La3Pd2CuAl3 (P-62m)

The starting structure is a guess, made by putting other elements into another crystal's structure, and relaxing or resizing it with learned potentials.

Method
We optimised the atoms and lattice with plane-wave r2SCAN in our DFT code, keeping the symmetry. We then ran the hybrid HSE06 (our DFT code) on the result. For comparison we relaxed it with PBEsol (our DFT code) and the machine-learned potential MACE-MPA-0.

Computing times, on virtual CPUs of a shared AMD EPYC server
Method | k-points | One run
r2SCAN (our DFT code) | 6×6×8 | 75 s on 1 CPU
r2SCAN (VASP) | 6×6×8 | not given
PBEsol (our DFT code) | 6×6×8 | 51 s on 1 CPU
r2SCAN+SOC (our DFT code) | 6×6×8 | 2 min on 2 CPUs
OFR2 (VASP) | 6×6×8 | not given
HSE06 (our DFT code) | 6×6×8 | 97 s on 8 CPUs
MACE-MPA-0 | n/a | under 1 s on 1 CPU
One run is the wall time to compute the 9-atom cell from scratch, at fixed geometry with those k-points, plus any analysis of its bands, orbitals and charges, which differs between methods.

HSE06 tends to make a metal's bands too wide and its moments too large, so a GGA is often nearer to measurement. The density of states is a broadened average over interpolated bands, and can be 20% or more from the value at the Fermi level itself.

Structure
The crystal is hexagonal (P-62m). Its primitive cell in extended XYZ format, in Å:
9
Lattice="7.3617 0 0 -3.6809 6.3754 0 0 0 4.187" pbc="T T T"
Al 5.737 0 2.093
Al 0.812 1.407 2.093
Al -2.869 4.969 2.093
Cu 0 0 0
Pd 0 4.25 2.093
Pd 3.681 2.125 2.093
La 3.074 0 0
La 2.144 3.713 0
La -1.537 2.662 0

Properties
Property | r2SCAN | HSE06 | PBEsol | MACE-MPA-0
Formation energy (eV/atom) | −0.705 | n/a | −0.660 | −0.670
Volume per atom (Å³) | 21.83 | n/a | 21.03 | 22.34
Bulk modulus (GPa) | n/a | n/a | 84 | 64
Density of states at E_F (states/eV per atom) | 0.54 | 0.47 | 0.57 | n/a
Shear modulus (GPa) | n/a | n/a | 37 | 28
Debye temperature from elasticity (K) | n/a | n/a | 282 | 245
Highest phonon at Γ (cm⁻¹) | n/a | n/a | 283 | 221

It has no band gap in r2SCAN. It has none in HSE06 either.

Stability
At 0 K, PBEsol finds no imaginary vibration at the zone centre.